Relaxed crystal structures

KCu6S2 (I4/mmm), relaxed in r2SCAN+rVV10:
{"group": "I4/mmm", "cell": {"a": 3.752, "c": 19.522}, "sites": [["K", "2a", 0, 0, 0], ["S", "4e", 0, 0, 0.4042], ["Cu", "8g", 0, 0.5, 0.164], ["Cu", "4e", 0, 0, 0.2507]]}

NaCu3S (P4/nmm), relaxed in r2SCAN+rVV10:
{"group": "P4/nmm", "origin": 1, "cell": {"a": 3.696, "c": 10.343}, "sites": [["Cu", "2c", 0, 0.5, 0.0003], ["Cu", "4f", 0, 0, 0.1667], ["S", "2c", 0, 0.5, 0.3193], ["Na", "2c", 0, 0.5, 0.6002]]}

CuS (R-3m), relaxed in r2SCAN+rVV10:
{"group": "R-3m", "cell": {"a": 3.722, "c": 34.086}, "sites": [["S", "6c", 0, 0, 0.0306], ["Cu", "6c", 0, 0, 0.2805], ["S", "6c", 0, 0, 0.2144], ["Cu", "6c", 0, 0, 0.4612]]}

Cu4SeS3 (R-3m), relaxed in r2SCAN+rVV10:
{"group": "R-3m", "cell": {"a": 3.771, "c": 69.488}, "sites": [["Cu", "6c", 0, 0, 0.0191], ["S", "6c", 0, 0, 0.3563], ["Cu", "6c", 0, 0, 0.3887], ["S", "6c", 0, 0, 0.2674], ["S", "6c", 0, 0, 0.2372], ["Cu", "6c", 0, 0, 0.1059], ["Se", "6c", 0, 0, 0.1403], ["Cu", "6c", 0, 0, 0.4819]]}

CuS (P-3m1), relaxed in r2SCAN+rVV10:
{"group": "P-3m1", "cell": {"a": 3.756, "c": 16.258}, "sites": [["S", "2c", 0, 0, 0.0644], ["Cu", "2d", "1/3", "2/3", 0.1104], ["S", "2d", "1/3", "2/3", 0.2513], ["Cu", "2d", "2/3", "1/3", 0.2448], ["Cu", "2d", "2/3", "1/3", 0.4013], ["S", "2c", 0, 0, 0.4348]]}

LiCu3S (P4/nmm), relaxed in PBEsol:
{"group": "P4/nmm", "origin": 1, "cell": {"a": 3.704, "c": 9.327}, "sites": [["Cu", "2c", 0, 0.5, 0.0003], ["Cu", "4f", 0, 0, 0.1853], ["S", "2c", 0, 0.5, 0.3438], ["Li", "2b", 0, 0, 0.5]]}

LiCu3S (P4/nmm), relaxed in PBEsol:
{"group": "P4/nmm", "origin": 1, "cell": {"a": 3.582, "c": 9.776}, "sites": [["Cu", "2c", 0, 0.5, 0.0012], ["Cu", "4f", 0, 0, 0.1843], ["S", "2c", 0, 0.5, 0.3459], ["Li", "2c", 0, 0.5, 0.5994]]}

Cu4TeS3 (R-3m), relaxed in r2SCAN+rVV10:
{"group": "R-3m", "cell": {"a": 3.811, "c": 71.317}, "sites": [["S", "6c", 0, 0, 0.0147], ["Cu", "6c", 0, 0, 0.3582], ["S", "6c", 0, 0, 0.3899], ["Cu", "6c", 0, 0, 0.2739], ["Cu", "6c", 0, 0, 0.2362], ["S", "6c", 0, 0, 0.1], ["Cu", "6c", 0, 0, 0.1305], ["Te", "6c", 0, 0, 0.4808]]}

CuS (R-3m), relaxed in PBEsol:
{"group": "R-3m", "cell": {"a": 3.707, "c": 33.943}, "sites": [["S", "6c", 0, 0, 0.0309], ["Cu", "6c", 0, 0, 0.2805], ["S", "6c", 0, 0, 0.2145], ["Cu", "6c", 0, 0, 0.4614]]}

Cu4TeS3 (P-3m1), relaxed in r2SCAN+rVV10:
{"group": "P-3m1", "cell": {"a": 3.813, "c": 23.497}, "sites": [["S", "2c", 0, 0, 0.0448], ["Cu", "2d", "1/3", "2/3", 0.0728], ["S", "2d", "1/3", "2/3", 0.1696], ["Cu", "2d", "2/3", "1/3", 0.1896], ["Cu", "2d", "1/3", "2/3", 0.2731], ["S", "2d", "2/3", "1/3", 0.2985], ["Cu", "2d", "2/3", "1/3", 0.3909], ["Te", "2c", 0, 0, 0.4405]]}

Cu4TeS3 (P-43m), relaxed in r2SCAN+rVV10:
{"group": "P-43m", "cell": {"a": 5.298}, "sites": [["Te", "1a", 0, 0, 0], ["S", "3c", 0, 0.5, 0.5], ["Cu", "4e", 0.2759, 0.2759, 0.2759]]}
